Relaxed point defects in Ag2ZnIn2S5 (Cm)

Each is one defect in a periodic cell, named by the atoms that it adds and removes. Nearby atoms may have rearranged, and its site needn't be the most stable one. Unless it was free, the lattice is the bulk crystal's, which may come from another functional.

Pd in place of one Ag atom (Ag9In10PdS25Zn5, charge +1), loosely relaxed in r2SCAN:
50
Lattice="1.6132 -7.9686 -5.6218 -10.4861 -1.9921 0.0204 3.2264 3.9843 -11.2435" pbc="T T T"
Pd 4.705 -4.002 -16.732
S -6.049 -4.172 -15.338
Zn 2.251 -2.015 -14.552
S -2.087 -3.994 -14.239
In -4.432 -4.016 -13.413
S 1.788 -3.984 -13.354
S 1.853 0.006 -13.378
In -0.489 -3.985 -12.371
In -0.437 -0.008 -12.395
S -4.833 -5.971 -11.961
S -4.862 -1.999 -12.042
Ag 3.195 -3.945 -11.198
Ag 3.194 0.155 -11.144
S -0.729 -5.984 -10.878
S -0.744 -1.986 -10.878
S -0.743 1.989 -10.899
Ag -3.212 1.997 -10.199
Ag -3.152 -5.985 -10.083
Ag -3.195 -1.988 -10.142
S -7.611 -7.968 -9.726
S -7.623 -3.891 -9.731
S -7.643 0.18 -9.7
Zn 0.724 -5.982 -8.961
Zn 0.704 -1.984 -8.953
Zn 0.639 2.022 -8.947
S -3.668 -7.984 -8.576
S -3.686 -3.972 -8.597
S -3.678 0.019 -8.615
In -6.046 -7.997 -7.821
In -6.055 -3.987 -7.818
S 0.237 -3.988 -7.761
In -6.017 0.037 -7.778
S 0.235 0.019 -7.767
In -2.006 -7.968 -6.757
In -2.044 -3.977 -6.772
In -2.046 0.009 -6.774
S -6.463 -5.99 -6.41
S -6.459 -1.978 -6.415
Ag 1.593 -0.045 -5.571
Ag 1.589 -4.163 -5.547
S -2.345 -5.97 -5.271
S -2.336 -1.983 -5.272
Ag -4.794 -5.974 -4.519
Ag -4.787 -1.977 -4.523
S -9.22 -4.09 -4.132
Zn -0.891 -1.992 -3.352
S -5.29 -3.98 -2.992
In -7.659 -3.981 -2.213
S -1.335 -0.006 -2.113
S -8.166 -2.014 -0.784

Pd in place of one Ag atom (Ag9In10PdS25Zn5, charge -1), loosely relaxed in r2SCAN:
50
Lattice="1.6132 -7.9686 -5.6218 -10.4861 -1.9921 0.0204 3.2264 3.9843 -11.2435" pbc="T T T"
S 4.386 -2.124 -15.346
Zn 2.254 -1.959 -14.527
S -2.112 -4.009 -14.247
In -4.493 -4.045 -13.464
S 1.791 -3.987 -13.375
S 1.828 0.025 -13.334
In -0.483 -3.989 -12.409
In -0.458 0.053 -12.363
S -4.721 -6.015 -11.961
S -4.827 -2.033 -12.026
Ag -7.194 -5.901 -11.288
Ag -7.24 -1.855 -11.132
S -0.681 -5.979 -10.912
S -0.729 -1.987 -10.9
S -0.775 1.959 -10.78
Ag -3.274 1.987 -10.298
Ag -3.176 -2.002 -10.097
Ag -3.102 -6.229 -10.01
S -7.435 -7.919 -9.725
S -7.621 -3.949 -9.701
S -7.631 0.193 -9.744
Zn 0.882 -5.982 -9.019
Zn 0.712 -2.013 -8.95
Zn 0.742 1.952 -8.926
S -3.683 -4.051 -8.657
S -3.689 0.021 -8.623
S -3.475 -8.005 -8.252
In -6.094 -0.014 -7.859
In -5.92 -8.016 -7.766
In -6.044 -4.006 -7.819
S 0.205 -4.03 -7.824
S 0.249 -0.029 -7.729
In -2.066 -4.037 -6.806
In -2.051 -0.004 -6.793
In -1.608 -7.905 -6.411
S -6.412 -5.992 -6.392
S -6.348 -2.001 -6.378
Pd 1.017 -7.636 -5.964
Ag 1.625 -4.196 -5.695
Ag -8.807 -2.01 -5.558
S -2.332 -2.029 -5.334
S -2.466 -5.869 -5.15
Ag -4.901 -5.887 -4.374
Ag -4.74 -1.803 -4.416
S -9.145 -4.12 -4.168
Zn -0.818 -2.111 -3.446
S -5.358 -3.877 -2.915
S -1.349 -0.064 -2.5
In -7.755 -3.961 -2.151
S -8.332 -1.977 -0.766

Pd in place of one Ag atom (Ag9In10PdS25Zn5, atomic moments summing to 0.8 μB), loosely relaxed in r2SCAN:
50
Lattice="1.6132 -7.9686 -5.6218 -10.4861 -1.9921 0.0204 3.2264 3.9843 -11.2435" pbc="T T T"
S -6.065 -4.124 -15.313
Zn 2.262 -1.977 -14.526
S -2.082 -3.975 -14.237
In -4.444 -4.009 -13.43
S 1.804 -3.989 -13.366
S 1.822 0.028 -13.366
In -0.468 -3.986 -12.386
In -0.467 0.022 -12.39
S -4.751 -5.987 -11.971
S -4.831 -2.003 -12.029
Ag -7.216 -5.929 -11.243
Ag -7.265 -1.893 -11.172
S -0.684 -5.987 -10.896
S -0.732 -1.984 -10.894
S -0.778 1.947 -10.815
Ag -3.274 2.015 -10.223
Ag -3.176 -2.015 -10.112
Ag -3.111 -6.173 -10.046
S -7.669 0.17 -9.771
S -7.473 -7.946 -9.72
S -7.609 -3.927 -9.718
Zn 0.848 -5.949 -9.024
Zn 0.723 -1.984 -8.963
Zn 0.681 1.969 -8.926
S -3.675 -4.038 -8.644
S -3.677 0.017 -8.635
S -3.523 -8.001 -8.353
In -6.062 0.047 -7.87
In -5.947 -8.003 -7.769
In -6.038 -3.989 -7.826
S 0.234 -4.003 -7.803
S 0.249 -0.014 -7.733
In -2.047 -4.012 -6.809
In -2.047 -0.002 -6.793
In -1.74 -7.972 -6.521
S -6.422 -5.976 -6.397
S -6.395 -1.956 -6.437
Pd 1.088 -7.897 -5.665
Ag 1.616 -4.184 -5.641
Ag -8.82 -2.041 -5.546
S -2.342 -2.012 -5.318
S -2.376 -5.922 -5.211
Ag -4.785 -1.823 -4.491
Ag -4.829 -5.899 -4.446
S -9.186 -4.113 -4.148
Zn -0.861 -2.061 -3.428
S -5.33 -3.9 -2.972
S -1.313 -0.02 -2.322
In -7.71 -3.956 -2.18
S -8.245 -1.992 -0.767

Pd in place of one Ag atom (Ag9In10PdS25Zn5, charge +2, atomic moments summing to 0.8 μB), relaxed in r2SCAN:
50
Lattice="1.6132 -7.9686 -5.6218 -10.4861 -1.9921 0.0204 3.2264 3.9843 -11.2435" pbc="T T T"
Pd 4.76 -3.997 -16.791
S -5.973 -4.129 -15.356
Zn 2.28 -2.028 -14.587
S -2.066 -3.974 -14.247
In -4.397 -4 -13.391
S 1.82 -3.991 -13.371
S 1.852 -0.025 -13.388
In -0.465 -3.997 -12.376
In -0.441 -0.031 -12.397
S -4.834 -5.971 -11.969
S -4.864 -1.999 -12.012
Ag 3.197 -3.968 -11.198
Ag 3.183 0.084 -11.155
S -0.734 -5.993 -10.877
S -0.744 -2.002 -10.884
S -0.767 1.976 -10.905
Ag -3.233 1.989 -10.183
Ag -3.158 -5.984 -10.072
Ag -3.19 -1.975 -10.112
S -7.624 -7.977 -9.727
S -7.629 -3.936 -9.731
S -7.599 0.123 -9.739
Zn 0.709 -5.982 -8.954
Zn 0.693 -1.991 -8.953
Zn 0.659 2.019 -8.97
S -3.7 -7.981 -8.577
S -3.678 -3.972 -8.611
S -3.674 0.028 -8.615
In -6.075 -7.937 -7.81
In -6.042 -3.966 -7.825
In -6.013 0.032 -7.774
S 0.246 0.022 -7.777
S 0.24 -3.992 -7.75
In -2.038 -7.975 -6.762
In -2.046 -3.981 -6.775
In -2.035 0.006 -6.774
S -6.45 -5.952 -6.389
S -6.458 -1.976 -6.409
Ag 1.597 -0.037 -5.58
Ag -8.878 -6.102 -5.528
S -2.348 -5.976 -5.273
S -2.354 -1.986 -5.279
Ag -4.79 -5.926 -4.477
Ag -4.792 -1.97 -4.504
S -9.237 -4.053 -4.13
Zn -0.915 -2.027 -3.367
S -5.335 -3.938 -2.965
In -7.703 -3.997 -2.192
S -1.331 -0.035 -2.113
S -8.237 -1.985 -0.742

One interstitial H atom (Ag10HIn10S25Zn5, charge +1), relaxed in r2SCAN:
51
Lattice="1.6132 -7.9686 -5.6218 -10.4861 -1.9921 0.0204 3.2264 3.9843 -11.2435" pbc="T T T"
S -6.029 -3.836 -15.224
Zn 2.277 -2.001 -14.535
S -2.067 -3.965 -14.193
In -4.409 -3.994 -13.369
S 1.839 -3.989 -13.371
S 1.81 -0.007 -13.346
In -0.42 -3.996 -12.374
In -0.449 0.002 -12.347
S -4.811 -6.005 -11.996
S -4.839 -2.015 -11.928
Ag -7.25 -6.102 -11.209
Ag 3.184 0.023 -11.181
S -0.704 -6.007 -10.906
S -0.726 -2.004 -10.885
S -0.727 1.997 -10.864
Ag -3.124 -5.98 -10.135
Ag -3.127 -2.02 -10.078
Ag -3.13 2.01 -10.058
S -7.617 -8.089 -9.664
S -7.613 -4.043 -9.739
S -7.609 0.083 -9.728
Zn 0.693 -6.021 -8.978
Zn 0.735 -1.99 -8.989
Zn 0.734 2.011 -8.962
S -3.637 -7.984 -8.617
S -3.681 -4.019 -8.598
S -3.673 -0.011 -8.606
In -6.062 -4.004 -7.858
S 0.15 -4 -7.854
In -5.986 -7.995 -7.831
In -6.046 -0.003 -7.845
S 0.203 -0.008 -7.823
In -2.076 -4.01 -6.753
In -2.045 -0.022 -6.78
In -2.067 -7.975 -6.737
S -6.358 -5.996 -6.393
S -6.36 -2.014 -6.408
Ag 1.746 -4.652 -6.109
Ag -8.782 -1.781 -5.829
Ag 1.598 -7.777 -5.579
S -2.282 -2.006 -5.257
S -2.341 -5.983 -5.239
Ag -4.714 -2.005 -4.505
Ag -4.767 -5.943 -4.434
H -9.14 -5.267 -4.139
S -9.228 -3.915 -3.947
Zn -0.994 -2 -3.235
S -5.306 -3.955 -2.942
S -1.405 0.004 -2.106
In -7.594 -3.981 -1.991
S -8.043 -1.951 -0.693

One interstitial H atom (Ag10HIn10S25Zn5, charge -1), loosely relaxed in r2SCAN:
51
Lattice="1.6132 -7.9686 -5.6218 -10.4861 -1.9921 0.0204 3.2264 3.9843 -11.2435" pbc="T T T"
S -6.048 -4.002 -15.331
Zn 2.292 -2.002 -14.537
S -2.153 -4.134 -14.288
In -4.477 -4.025 -13.463
H -0.23 -1.995 -13.453
S 1.903 -4.06 -13.431
S 1.908 0.056 -13.408
In -0.415 -3.682 -12.557
In -0.413 -0.311 -12.542
S -4.829 -5.984 -11.969
S -4.785 -2.009 -12.034
Ag 3.194 -3.968 -11.254
Ag -7.23 -2.028 -11.234
S -0.68 -5.82 -10.979
S -0.658 1.838 -11
S -0.819 -2 -10.67
Ag -3.058 -5.956 -10.158
Ag -3.041 1.908 -10.207
Ag -3.253 -2.006 -10.034
S -7.654 -7.946 -9.672
S -7.669 -3.991 -9.664
S -7.607 -0.011 -9.735
Zn 0.65 -5.94 -8.99
Zn 0.707 1.94 -9.021
Zn 0.67 -2.003 -8.87
S -3.702 -7.901 -8.578
S -3.722 -4.029 -8.562
S -3.708 0.021 -8.569
In -6.08 -7.975 -7.803
In -6.094 -4 -7.795
In -6.089 0.023 -7.824
S 0.179 -4.007 -7.706
S 0.208 0.02 -7.732
In -2.076 -8.033 -6.732
In -2.09 -4.006 -6.726
In -2.063 0.093 -6.745
S -6.428 -5.987 -6.357
S -6.424 -1.977 -6.393
Ag 1.58 -7.955 -5.672
Ag -8.862 -5.985 -5.588
Ag -8.854 -1.934 -5.601
S -2.336 -1.954 -5.284
S -2.376 -6.012 -5.247
Ag -4.754 -1.878 -4.507
Ag -4.839 -5.988 -4.379
S -9.252 -3.956 -4.11
Zn -0.904 -1.954 -3.338
S -5.38 -3.866 -3.033
In -7.709 -3.979 -2.218
S -1.448 0.036 -2.179
S -8.058 -2.002 -0.754

One interstitial Na atom (Ag10In10NaS25Zn5, charge +1), relaxed in r2SCAN:
51
Lattice="1.6132 -7.9686 -5.6218 -10.4861 -1.9921 0.0204 3.2264 3.9843 -11.2435" pbc="T T T"
S -6.024 -3.958 -15.246
Zn 2.189 -1.995 -14.778
S -1.889 -3.981 -14.303
In -4.191 -3.988 -13.558
S 1.843 -3.952 -13.359
S 1.811 -0.032 -13.382
Na -6.853 -3.988 -12.428
In -0.459 -0.013 -12.372
In -0.407 -3.985 -12.332
S -4.82 -5.896 -12.016
S -4.836 -2.056 -12.05
Ag 3.16 0.315 -11.078
Ag 3.152 -4.298 -11.036
S -0.739 -5.982 -10.875
S -0.773 -1.994 -10.871
S -0.697 1.986 -10.878
Ag -3.178 -5.975 -10.109
Ag -3.226 -1.954 -10.12
Ag -3.108 1.891 -10.125
S -7.634 -3.975 -9.768
S -7.671 -8.205 -9.6
S -7.644 0.223 -9.613
Zn 0.698 -1.985 -8.979
Zn 0.655 -5.992 -8.916
Zn 0.694 1.998 -8.915
S -3.721 -7.988 -8.63
S -3.704 -3.972 -8.628
S -3.709 -0.001 -8.551
In -6.07 -3.99 -7.854
In -6.058 -8.011 -7.77
S 0.21 -3.971 -7.786
In -6.068 0.015 -7.755
S 0.19 -0.001 -7.79
In -2.092 -8.017 -6.807
In -2.061 -3.944 -6.814
In -2.055 -0.009 -6.742
S -6.463 -5.975 -6.419
S -6.434 -2.015 -6.397
Ag 1.609 -7.818 -5.695
Ag 1.615 -0.106 -5.705
Ag 1.588 -4.02 -5.645
S -2.412 -5.974 -5.367
S -2.34 -2.006 -5.256
Ag -4.83 -5.868 -4.527
Ag -4.771 -2.02 -4.509
S -9.255 -4.027 -4.081
Zn -0.903 -2.007 -3.321
S -5.329 -3.968 -2.943
In -7.716 -3.991 -2.19
S -1.441 -0.027 -2.143
S -8.038 -2.028 -0.709

One interstitial Na atom (Ag10In10NaS25Zn5, charge -1), relaxed in r2SCAN:
51
Lattice="1.6132 -7.9686 -5.6218 -10.4861 -1.9921 0.0204 3.2264 3.9843 -11.2435" pbc="T T T"
Na 2.573 -4.016 -16.244
S -6.036 -3.996 -15.342
Zn 2.329 -1.745 -14.411
S -2.082 -3.951 -14.236
In -4.453 -3.94 -13.481
S 1.823 -3.979 -13.435
S 1.919 0.142 -13.175
In -0.419 -3.991 -12.424
In -0.368 -0.002 -12.228
S -4.818 -5.853 -12.008
S -4.787 -1.99 -11.965
Ag 3.226 -4.003 -11.322
Ag -7.169 -1.862 -11.006
S -0.774 -5.96 -10.92
S -0.694 -2.074 -10.843
S -0.672 1.782 -10.613
Ag -3.111 -2.019 -10.093
Ag -3.124 -5.756 -10.046
Ag -3.079 1.947 -9.949
S 2.635 -5.961 -9.818
S -7.629 -4.008 -9.729
S -7.592 0.135 -9.563
Zn 0.572 -6.055 -8.897
Zn 0.727 -2.085 -8.917
Zn 0.777 1.694 -8.782
S -3.634 -3.924 -8.463
S -3.719 -0.054 -8.512
In -6.138 -7.959 -8.07
In -6.058 -4.035 -7.861
S 0.189 -4.025 -7.731
S 0.247 -0.191 -7.575
In -6.07 0.006 -7.636
In -2.874 -7.993 -7.135
In -2.069 -0.025 -6.703
In -2.011 -3.967 -6.596
S -6.4 -6.058 -6.461
S -6.376 -2.111 -6.379
Ag -8.533 -9.674 -6.006
Ag -8.819 -5.983 -5.633
Ag -8.738 -2.014 -5.475
S -2.286 -1.95 -5.145
S -2.283 -5.802 -5.039
Ag -4.727 -6.013 -4.602
Ag -4.683 -2.185 -4.347
S -9.173 -4.045 -4.006
S -5.779 0.006 -3.879
Zn -0.824 -1.873 -3.204
S -5.196 -4.113 -2.863
In -7.582 -4 -2.156
S -1.524 0.011 -2.081
S -7.755 -1.921 -0.817

One interstitial Cu atom (Ag10CuIn10S25Zn5, charge +3), relaxed in r2SCAN:
51
Lattice="1.6132 -7.9686 -5.6218 -10.4861 -1.9921 0.0204 3.2264 3.9843 -11.2435" pbc="T T T"
S -6.016 -3.97 -15.292
Zn 2.211 -2.075 -14.617
S -1.993 -4.002 -14.26
Cu -6.315 -2.019 -14.035
In -4.3 -4.13 -13.426
S 1.862 -4.004 -13.366
S 1.799 -0.002 -13.444
In -0.405 -3.997 -12.366
In -0.454 -0.001 -12.323
S -4.848 -2.022 -12.117
S -4.829 -6.051 -12.003
Ag -7.258 -6.035 -11.163
Ag 3.168 -0.043 -11.204
Ag 3.206 3.936 -11.216
S -0.753 -5.99 -10.906
S -0.786 -2.008 -10.892
S -0.722 1.998 -10.871
Ag -3.183 -6.025 -10.098
Ag -3.232 -2.024 -10.088
Ag -3.155 1.947 -10.101
S -7.638 -8.02 -9.721
S -7.659 -4.023 -9.744
S -7.625 -0.021 -9.734
Zn 0.668 -5.969 -8.981
Zn 0.658 -1.989 -8.97
Zn 0.703 1.974 -8.94
S -3.688 -7.992 -8.614
S -3.695 -4.018 -8.642
S -3.692 -0.023 -8.632
In -6.051 -7.969 -7.822
In -6.062 -4.013 -7.849
S 0.209 -3.985 -7.784
In -6.05 -0.066 -7.825
S 0.23 -0.013 -7.759
In -2.068 -7.975 -6.763
In -2.06 -3.982 -6.79
In -2.049 0.007 -6.79
S -6.433 -5.988 -6.398
S -6.452 -2.047 -6.399
Ag 1.628 -4.004 -5.68
Ag -8.876 -2.021 -5.575
S -2.377 -5.972 -5.297
S -2.366 -1.985 -5.304
Ag -4.815 -5.976 -4.483
Ag -4.798 -1.971 -4.513
S -9.246 -4.035 -4.025
Zn -1.017 -1.901 -3.368
S -5.227 -3.965 -3.007
In -7.533 -3.885 -2.163
S -1.401 0.031 -2.126
S -8.061 -1.97 -0.732

One interstitial Cu atom (Ag10CuIn10S25Zn5, charge -1), relaxed in r2SCAN:
51
Lattice="1.6132 -7.9686 -5.6218 -10.4861 -1.9921 0.0204 3.2264 3.9843 -11.2435" pbc="T T T"
Cu 3.976 -4.009 -15.652
S -6.102 -3.912 -15.142
Zn 2.135 -1.836 -14.549
S -2.207 -3.855 -14.265
S 1.736 -3.933 -13.413
In -4.49 -3.948 -13.288
S 1.707 0.122 -13.318
In -0.542 -3.908 -12.47
In -0.579 0.079 -12.319
S -4.8 -5.982 -11.902
S -4.852 -1.924 -11.901
Ag 3.182 -3.88 -11.324
Ag 3.173 0.037 -11.276
S -0.781 -5.88 -11.008
S -0.788 -1.98 -10.891
S -0.972 1.846 -10.676
Ag -3.126 -6.385 -10.018
Ag -3.167 -2.006 -10
Ag -3.397 2.009 -9.974
S -7.48 -7.921 -9.771
S 2.784 -1.947 -9.712
S -7.704 -0.11 -9.501
Zn 0.807 -5.905 -9.173
Zn 0.631 -2.002 -8.941
Zn 0.539 1.896 -8.878
S -3.783 -4.107 -8.728
S -3.779 -0.027 -8.516
S -3.444 -7.988 -8.155
In -5.848 -7.948 -7.893
S 0.132 -4.046 -7.857
In -6.105 -4.003 -7.826
In -6.111 -0.069 -7.638
S 0.171 -0.076 -7.644
In -2.172 -4.098 -6.883
In -2.112 -0.02 -6.701
S -6.512 -6.017 -6.449
S -6.4 -2.098 -6.255
In -1.238 -8.006 -6.08
Ag 1.543 -4.206 -5.777
Ag -8.87 -2.082 -5.497
S -2.423 -2.112 -5.4
S -2.498 -5.839 -5.181
Ag -4.913 -5.804 -4.548
Ag -4.76 -1.673 -4.361
S -9.23 -4.176 -4.134
Zn -0.932 -2.058 -3.515
S -5.364 -3.894 -2.967
S -1.713 0.028 -2.902
In -7.718 -4.007 -2.212
Ag 0.066 0.156 -1.245
S -8.078 -1.968 -0.813

One interstitial Cu atom (Ag10CuIn10S25Zn5, atomic moments summing to 0.6 μB), loosely relaxed in r2SCAN:
51
Lattice="1.6132 -7.9686 -5.6218 -10.4861 -1.9921 0.0204 3.2264 3.9843 -11.2435" pbc="T T T"
S -5.756 -4 -15.426
Zn 2.716 -2.028 -14.594
S -2.053 -4.107 -14.2
Cu 0.362 -1.906 -14.205
S 1.819 -0.038 -13.465
In -4.384 -4.022 -13.392
S 1.875 -3.97 -13.447
In -0.43 -3.808 -12.328
In -0.521 -0.17 -12.33
S -4.862 -5.988 -11.965
S -4.852 -2.007 -12.027
Ag 3.167 -3.921 -11.253
Ag 3.176 -0.055 -11.299
S -0.707 -5.895 -10.9
S -0.698 1.919 -10.912
S -0.88 -1.996 -10.616
Ag -3.112 1.931 -10.18
Ag -3.116 -5.96 -10.146
Ag -3.339 -1.978 -10.022
S -7.662 -7.92 -9.682
S -7.7 -3.972 -9.653
S -7.631 -0.041 -9.723
Zn 0.715 1.955 -8.963
Zn 0.677 -5.979 -8.933
Zn 0.666 -1.994 -8.826
S -3.713 -7.928 -8.596
S -3.744 -4.023 -8.574
S -3.746 0.048 -8.56
In -6.085 -7.979 -7.82
In -6.108 -3.976 -7.8
In -6.118 0.004 -7.804
S 0.15 -4.019 -7.715
S 0.179 0.035 -7.713
In -2.099 -8.019 -6.757
In -2.121 -3.981 -6.741
In -2.096 0.059 -6.748
S -6.429 -5.982 -6.382
S -6.468 -1.986 -6.371
Ag 1.61 -3.899 -5.67
Ag 1.592 0.061 -5.595
S -2.389 -1.965 -5.275
S -2.307 -6.003 -5.246
Ag -4.802 -1.936 -4.496
Ag -5.006 -5.992 -4.358
S -9.292 -3.963 -4.105
Zn -0.95 -1.98 -3.364
S -5.383 -3.899 -2.972
In -7.75 -3.986 -2.217
S -1.457 -0.009 -2.16
S -8.052 -2 -0.766
Ag -0.016 -0.101 -0.078

One interstitial Cu atom (Ag20CuIn20S50Zn10, charge +1), relaxed in r2SCAN:
101
Lattice="-7.2597 1.9921 -11.2231 3.2264 -7.9686 -11.2435 -12.0993 -5.9764 5.6422" pbc="T T T"
S -7.094 -5.988 -19.034
S -3.157 -6.01 -17.669
Ag -5.589 -6.019 -17.015
Ag -5.664 -2.096 -16.834
S -9.602 -7.977 -16.49
Ag -12.032 -7.981 -15.712
Ag -1.539 -5.971 -15.741
S -6.017 -4.126 -15.351
S -6.044 -7.892 -15.206
Zn -8.162 -4.04 -14.561
Zn -8.293 -7.962 -14.502
S -12.585 -9.964 -14.195
S -2.07 -7.972 -14.226
In -4.463 -4.011 -13.457
In -14.967 -9.971 -13.446
S -8.716 -10.002 -13.369
S -8.657 -2.032 -13.405
In -4.374 -7.969 -13.309
S -8.715 -5.994 -13.336
In -0.418 -7.971 -12.407
In -10.987 -6.007 -12.355
In -10.984 -9.99 -12.345
S -4.825 -9.998 -11.961
S -15.322 -8.013 -11.979
S -4.817 -5.966 -11.951
S -4.815 -2.026 -12.017
Ag -7.257 -2.004 -11.274
Ag -7.295 -9.96 -11.238
Ag -7.271 -5.984 -11.23
S -11.228 -11.988 -10.86
S -11.235 -7.995 -10.854
S -0.724 -5.995 -10.901
S -11.216 -4.004 -10.871
Ag -3.13 -9.982 -10.073
Ag -13.66 -7.99 -10.091
Ag -3.12 -5.981 -10.077
Ag -3.149 -2.038 -10.135
Ag -13.604 -4.005 -10.023
S -7.633 -11.973 -9.723
S -7.645 -7.975 -9.705
S -7.635 -3.974 -9.709
S -7.64 -0.005 -9.744
Zn 0.708 -5.975 -8.966
Zn -9.804 0.025 -9.009
Zn -9.771 -11.968 -8.935
Zn -9.788 -7.991 -8.922
Zn -9.775 -4.033 -8.945
S -14.188 -9.986 -8.582
S -3.713 -7.985 -8.601
S -14.189 -6.011 -8.561
S -3.695 -3.992 -8.591
S -14.201 -2.003 -8.554
S -10.372 -1.987 -7.867
In -6.006 0.016 -7.923
In -6.103 -11.963 -7.819
S -10.287 -9.983 -7.757
In -6.091 -7.991 -7.822
In -16.571 -5.995 -7.798
S -10.309 -5.996 -7.764
In -6.076 -3.999 -7.831
S 0.196 -4.021 -7.758
In -12.546 -9.983 -6.757
In -2.084 -7.981 -6.78
In -2.067 -4.009 -6.762
In -12.564 -6.01 -6.732
In -12.577 -2.013 -6.727
S -6.429 -9.972 -6.376
S -6.399 -5.986 -6.385
S -16.907 -4 -6.365
S -6.315 -1.955 -6.426
Ag -8.684 -1.27 -6.225
Ag -8.834 -6.077 -5.72
Ag -8.874 -9.944 -5.631
S -2.336 -6.007 -5.268
S -2.355 -2.027 -5.255
S -12.819 -8.006 -5.242
S -12.805 -4.013 -5.234
Ag -4.749 -6.017 -4.486
Ag -15.236 -3.941 -4.489
Ag -4.758 -2.029 -4.433
S -9.255 -11.952 -4.109
S -9.252 -7.957 -4.076
S -9.248 -4.177 -3.959
Cu -9.382 -2.061 -3.879
Zn -11.4 -8.025 -3.299
Zn -0.887 -2.013 -3.335
Zn -11.465 -4.091 -3.245
S -5.335 -7.994 -2.976
S -15.739 -5.975 -3.018
S -5.301 -4.032 -2.962
In -7.706 -8.016 -2.184
S -1.395 -0.02 -2.169
S -11.929 -6.054 -2.088
In -7.625 -4.081 -2.069
In -3.638 -4.018 -1.153
In -14.198 -6.016 -1.111
S -8.033 -6.067 -0.677
Ag -10.5 -6.025 0.026
S -3.966 -2.003 0.305
S -10.85 -8.037 1.525
Ag -12.087 -5.966 5.602

One interstitial Al atom (Ag10AlIn10S25Zn5, charge +3), loosely relaxed in r2SCAN:
51
Lattice="1.6132 -7.9686 -5.6218 -10.4861 -1.9921 0.0204 3.2264 3.9843 -11.2435" pbc="T T T"
S -5.949 -4.074 -15.28
Zn 2.275 -1.998 -14.536
S -2.021 -4.109 -14.139
In -4.343 -4.068 -13.296
S 1.883 -3.953 -13.328
S 1.863 -0.053 -13.32
In -0.447 -0.005 -12.415
In -0.374 -4.004 -12.318
S -4.798 -6.058 -11.94
S -4.787 -2.063 -11.946
Ag -7.22 -6.152 -11.22
Ag -7.236 -2.109 -11.164
Ag -7.242 1.873 -11.227
S -0.803 -1.976 -10.877
S -0.72 1.949 -10.87
S -0.668 -5.949 -10.749
Ag -3.099 -5.97 -10.103
Ag -3.122 1.925 -10.102
Ag -3.246 -2.133 -9.942
S -7.559 -4.128 -9.658
S -7.588 -0.079 -9.683
S -7.633 -7.974 -9.53
Zn 0.837 -1.437 -9.374
Zn 0.762 2.177 -9.03
Zn 0.73 -6.154 -8.827
S -3.675 -0.044 -8.57
S -3.717 -7.895 -8.506
S -3.712 -4.114 -8.428
In -6.031 -0.042 -7.801
S 0.112 0.178 -7.807
In -6.037 -8.109 -7.701
In -6.1 -4.021 -7.688
S 0.316 -4.302 -7.197
In -2.051 -8.026 -6.721
Ag 0.933 -1.914 -6.718
In -2.164 0.049 -6.674
In -2.143 -4.096 -6.555
S -6.386 -2.017 -6.293
S -6.664 -6.099 -6.19
Ag -8.741 -1.402 -5.824
Al -8.798 -6.258 -5.3
S -2.314 -1.992 -5.21
S -2.427 -6.107 -5.135
Ag -4.862 -6.08 -4.358
Ag -4.722 -1.856 -4.394
S -9.166 -4.308 -4.133
Zn -0.91 -2.111 -3.302
S -5.259 -3.965 -3.036
In -7.548 -4.102 -2.137
S -1.385 -0.145 -2.095
S -8.037 -2.143 -0.721

One interstitial Al atom (Ag10AlIn10S25Zn5, charge +1), loosely relaxed in r2SCAN:
51
Lattice="1.6132 -7.9686 -5.6218 -10.4861 -1.9921 0.0204 3.2264 3.9843 -11.2435" pbc="T T T"
S 4.081 -2.176 -15.402
Zn 1.902 -1.965 -14.709
In -4.106 -2.95 -14.289
S -1.688 -4.015 -14.109
Al -6.271 -5.863 -13.971
S 1.962 -4.011 -13.396
S 1.67 -0.036 -13.428
S -4.766 -5.858 -12.312
In -0.543 -0.035 -12.33
In -0.35 -4.058 -12.147
S -4.889 -1.883 -11.966
Ag 3.219 -0.228 -11.487
Ag -6.95 -5.925 -10.988
S -0.747 1.982 -10.873
S -0.651 -1.995 -10.777
S -0.798 -6.066 -10.738
Ag -3.089 -1.991 -10.316
Ag -3.229 -5.961 -9.984
Ag -3.159 1.946 -9.945
S -7.67 -7.962 -9.678
S -7.66 -3.884 -9.681
S -7.596 0.133 -9.48
Zn 0.598 1.859 -8.962
Zn 0.686 -6.012 -8.87
Zn 0.716 -2.028 -8.836
S -3.757 -8.029 -8.67
S -3.718 -3.886 -8.69
S -3.607 -0.113 -8.562
In -6.093 -7.914 -7.808
In -6.052 -3.967 -7.84
S 0.226 -4.02 -7.668
S 0.228 -0.023 -7.685
In -5.861 -0.16 -7.616
In -2.159 -8.003 -6.801
In -2.103 -3.973 -6.846
In -2.035 -0.004 -6.691
S -6.412 -5.921 -6.401
S -6.48 -2.081 -6.28
Ag -8.795 -5.924 -5.524
Ag 1.564 -0.034 -5.521
S -2.583 -5.966 -5.416
S -2.354 -2.041 -5.278
Ag -4.721 -2.099 -4.491
Ag -4.877 -5.889 -4.341
S -9.304 -3.993 -3.982
Zn -0.989 -2.04 -3.331
S -5.428 -3.903 -2.86
S -1.505 -0.064 -2.162
In -7.811 -3.816 -2.021
S -8.029 -1.83 -0.608
Ag 0.01 -0.033 -0.201
